Relaxed structures: P6/mmm LaGa2(0001) on Pm-3m YMg(110)

5 cells of LaGa2(0001) on 4 of YMg(110), with [1-100] along [001]; the film is strained by +2.5% and +0.4% in the plane and −1.6% along its normal. The learned potential PET-MAD placed the film on the substrate, for up to three pairs of terminations. DFT then relaxed up to 6 Å on each side of the interface, with the rest of the substrate held and the rest of the film rigid, and the same atoms of each slab alone.

The interface (30 Ga, 15 La, 20 Mg and 20 Y atoms), relaxed in r2SCAN+rVV10:
85
Lattice="-7.6049 0 0 -3.8025 -10.755 0 0 0 38.4" pbc="T T F"
Mg -9.508 -8.076 7.335
Mg -5.705 -8.076 7.335
Mg -5.705 -2.698 7.335
Mg -1.903 -2.698 7.335
Y -7.606 -5.388 7.495
Y -3.804 -5.388 7.495
Y -7.606 -0.011 7.495
Y -3.804 -0.011 7.495
Y -7.609 -8.068 10.004
Y -3.807 -8.068 10.004
Y -7.609 -2.69 10.004
Y -3.807 -2.69 10.004
Mg -5.704 -5.378 10.091
Mg -1.901 -5.378 10.091
Mg -5.704 0 10.091
Mg -1.901 0 10.091
Mg -9.506 -8.066 12.72
Mg -5.704 -8.066 12.72
Y -7.605 -5.378 12.72
Y -3.803 -5.378 12.72
Mg -5.704 -2.689 12.72
Mg -1.901 -2.689 12.72
Y -3.802 0 12.72
Y 0 0 12.72
Y -3.798 -8.07 15.322
Y -3.802 -2.668 15.313
Y -7.607 -8.031 15.425
Mg -9.451 -5.367 15.412
Mg -5.762 -5.367 15.408
Y -7.604 -2.7 15.42
Mg -9.5 -10.746 15.509
Mg -5.71 -10.742 15.517
Y -3.813 -5.338 17.906
Mg -9.796 -8.075 18.031
Mg -5.418 -8.084 18.019
Mg -5.424 -2.605 18.008
Mg -2.184 -2.609 18.015
Y -7.603 -0.319 18.233
Y -7.61 -10.365 18.258
Y -7.608 -5.361 18.367
Ga -10.094 -9.647 20.513
Ga -5.111 -9.645 20.52
Ga -5.114 -1.087 20.517
Ga -2.49 -1.085 20.51
Ga -8.834 -7.499 20.609
Ga -6.375 -7.497 20.583
Ga -5.117 -5.375 20.62
Ga -2.484 -5.373 20.595
Ga -6.369 -3.244 20.57
Ga -1.234 -3.244 20.588
La -7.603 -9.716 22.623
La -3.8 -7.517 22.61
La -7.604 -5.365 22.642
La -3.803 -3.223 22.603
La -7.603 -1.027 22.617
Ga -10.142 -9.671 24.881
Ga -5.066 -9.671 24.879
Ga -8.868 -7.52 24.879
Ga -6.34 -7.519 24.881
Ga -5.066 -5.369 24.879
Ga -2.537 -5.369 24.881
Ga -6.34 -3.217 24.881
Ga -1.263 -3.218 24.879
Ga -5.066 -1.067 24.879
Ga -2.537 -1.067 24.881
La -7.598 -9.67 26.979
La -3.795 -7.519 26.979
La -7.598 -5.368 26.979
La -3.795 -3.217 26.979
La -7.598 -1.066 26.979
Ga -10.143 -9.675 29.282
Ga -5.066 -9.675 29.277
Ga -8.868 -7.524 29.277
Ga -6.34 -7.524 29.282
Ga -5.066 -5.373 29.277
Ga -2.538 -5.373 29.282
Ga -6.34 -3.222 29.282
Ga -1.263 -3.222 29.277
Ga -5.066 -1.071 29.277
Ga -2.538 -1.071 29.282
La -7.606 -9.67 31.149
La -3.803 -7.519 31.149
La -7.606 -5.368 31.149
La -3.803 -3.217 31.149
La -7.606 -1.066 31.149

The strained slab of P6/mmm LaGa2(0001) alone (30 Ga and 15 La atoms), relaxed in r2SCAN+rVV10:
45
Lattice="-7.6049 0 0 -3.8025 -10.755 0 0 0 24" pbc="T T F"
Ga -10.141 -9.664 6.741
Ga -5.08 -9.664 6.742
Ga -8.882 -7.513 6.742
Ga -6.338 -7.513 6.741
Ga -5.08 -5.362 6.742
Ga -2.536 -5.362 6.741
Ga -6.338 -3.211 6.741
Ga -1.277 -3.211 6.742
Ga -5.08 -1.06 6.742
Ga -2.536 -1.06 6.741
La -7.61 -9.664 8.595
La -3.808 -7.513 8.595
La -7.61 -5.362 8.595
La -3.808 -3.211 8.595
La -7.61 -1.06 8.595
Ga -10.15 -9.663 10.871
Ga -5.073 -9.664 10.869
Ga -8.876 -7.513 10.869
Ga -6.347 -7.512 10.871
Ga -5.073 -5.362 10.869
Ga -2.545 -5.361 10.871
Ga -6.347 -3.21 10.871
Ga -1.271 -3.211 10.869
Ga -5.073 -1.06 10.869
Ga -2.545 -1.059 10.871
La -7.606 -9.663 12.969
La -3.803 -7.512 12.969
La -7.606 -5.361 12.969
La -3.803 -3.21 12.969
La -7.606 -1.059 12.969
Ga -10.15 -9.668 15.272
Ga -5.074 -9.668 15.267
Ga -8.876 -7.516 15.267
Ga -6.348 -7.517 15.272
Ga -5.073 -5.365 15.267
Ga -2.545 -5.366 15.272
Ga -6.348 -3.215 15.272
Ga -1.271 -3.215 15.267
Ga -5.074 -1.063 15.267
Ga -2.545 -1.064 15.272
La -7.613 -9.663 17.139
La -3.811 -7.512 17.139
La -7.613 -5.361 17.139
La -3.811 -3.21 17.139
La -7.613 -1.059 17.139

The interface (30 Ga, 15 La, 20 Mg and 20 Y atoms), relaxed in r2SCAN+rVV10:
85
Lattice="-7.6049 0 0 -3.8025 -10.755 0 0 0 38.4" pbc="T T F"
Mg -9.508 -8.076 7.2
Mg -5.705 -8.076 7.2
Mg -5.705 -2.698 7.2
Mg -1.903 -2.698 7.2
Y -7.606 -5.388 7.359
Y -3.804 -5.388 7.359
Y -7.606 -0.011 7.359
Y -3.804 -0.011 7.359
Y -7.609 -8.068 9.868
Y -3.807 -8.068 9.868
Y -7.609 -2.69 9.868
Y -3.807 -2.69 9.868
Mg -5.704 -5.378 9.956
Mg -1.901 -5.378 9.956
Mg -5.704 0 9.956
Mg -1.901 0 9.956
Mg -9.506 -8.066 12.585
Mg -5.704 -8.066 12.585
Y -7.605 -5.378 12.585
Y -3.803 -5.378 12.585
Mg -5.704 -2.689 12.585
Mg -1.901 -2.689 12.585
Y -3.802 0 12.585
Y 0 0 12.585
Mg -9.494 -10.75 15.178
Mg -5.715 -10.748 15.186
Mg -9.499 -5.369 15.186
Mg -5.71 -5.372 15.187
Y -3.803 -8.057 15.269
Y -7.603 -2.696 15.315
Y -3.812 -2.667 15.34
Y -7.611 -8.063 15.408
Y -3.796 -5.259 17.74
Y -7.587 -0.058 17.712
Y -7.593 -5.474 17.834
Y -7.602 -10.673 17.851
Mg -5.518 -8.062 18.133
Mg -5.746 -2.682 18.117
Mg -1.866 -2.67 18.116
Mg -9.702 -8.047 18.154
La -7.629 -8.173 20.941
La -3.847 -10.343 20.983
La -3.848 -6.036 20.972
La -7.651 -3.825 20.957
La -3.851 -1.788 20.958
Ga -6.379 -10.343 22.909
Ga -10.157 -8.186 22.873
Ga -6.373 -6.025 22.905
Ga -2.56 -3.894 22.925
Ga -6.358 -1.73 22.926
Ga -8.897 -10.331 23.225
Ga -5.103 -8.181 23.161
Ga -8.896 -6.032 23.226
Ga -5.101 -3.882 23.209
Ga -1.302 -1.728 23.184
La -3.818 -10.33 25.282
La -7.611 -8.185 25.285
La -3.819 -6.043 25.282
La -7.617 -3.875 25.289
La -3.813 -1.738 25.291
Ga -8.886 -10.338 27.465
Ga -6.358 -10.337 27.467
Ga -10.16 -8.186 27.467
Ga -5.084 -8.187 27.465
Ga -8.887 -6.036 27.465
Ga -6.358 -6.035 27.467
Ga -5.084 -3.885 27.465
Ga -2.555 -3.884 27.467
Ga -6.358 -1.733 27.467
Ga -1.282 -1.734 27.465
La -3.815 -10.338 29.605
La -7.617 -8.187 29.605
La -3.815 -6.036 29.605
La -7.617 -3.885 29.605
La -3.815 -1.734 29.605
Ga -8.884 -10.345 31.412
Ga -6.354 -10.346 31.413
Ga -10.157 -8.195 31.413
Ga -5.082 -8.194 31.412
Ga -8.884 -6.043 31.412
Ga -6.354 -6.044 31.413
Ga -5.082 -3.892 31.412
Ga -2.552 -3.893 31.413
Ga -6.354 -1.742 31.413
Ga -1.279 -1.741 31.412

The strained slab of P6/mmm LaGa2(0001) alone (30 Ga and 15 La atoms), relaxed in r2SCAN+rVV10:
45
Lattice="-7.6049 0 0 -3.8025 -10.755 0 0 0 24" pbc="T T F"
La -3.839 -10.323 6.818
La -7.642 -8.171 6.818
La -3.838 -6.019 6.818
La -7.643 -3.868 6.818
La -3.839 -1.719 6.818
Ga -6.37 -10.322 8.698
Ga -10.173 -8.172 8.698
Ga -6.37 -6.021 8.699
Ga -2.568 -3.87 8.701
Ga -6.37 -1.719 8.701
Ga -8.902 -10.32 8.802
Ga -5.099 -8.169 8.802
Ga -8.902 -6.019 8.799
Ga -5.1 -3.868 8.801
Ga -1.297 -1.716 8.797
La -3.823 -10.321 11.018
La -7.625 -8.169 11.018
La -3.822 -6.019 11.018
La -7.626 -3.868 11.018
La -3.822 -1.717 11.018
Ga -8.893 -10.323 13.168
Ga -6.365 -10.322 13.17
Ga -10.167 -8.171 13.17
Ga -5.091 -8.172 13.168
Ga -8.893 -6.021 13.168
Ga -6.365 -6.02 13.17
Ga -5.091 -3.87 13.168
Ga -2.562 -3.869 13.17
Ga -6.365 -1.718 13.17
Ga -1.288 -1.719 13.168
La -3.822 -10.323 15.307
La -7.624 -8.172 15.307
La -3.822 -6.021 15.307
La -7.624 -3.87 15.307
La -3.822 -1.719 15.307
Ga -8.891 -10.33 17.115
Ga -6.361 -10.331 17.115
Ga -10.164 -8.18 17.115
Ga -5.088 -8.179 17.115
Ga -8.891 -6.028 17.115
Ga -6.361 -6.029 17.115
Ga -5.088 -3.877 17.115
Ga -2.559 -3.878 17.115
Ga -6.361 -1.727 17.115
Ga -1.286 -1.726 17.115
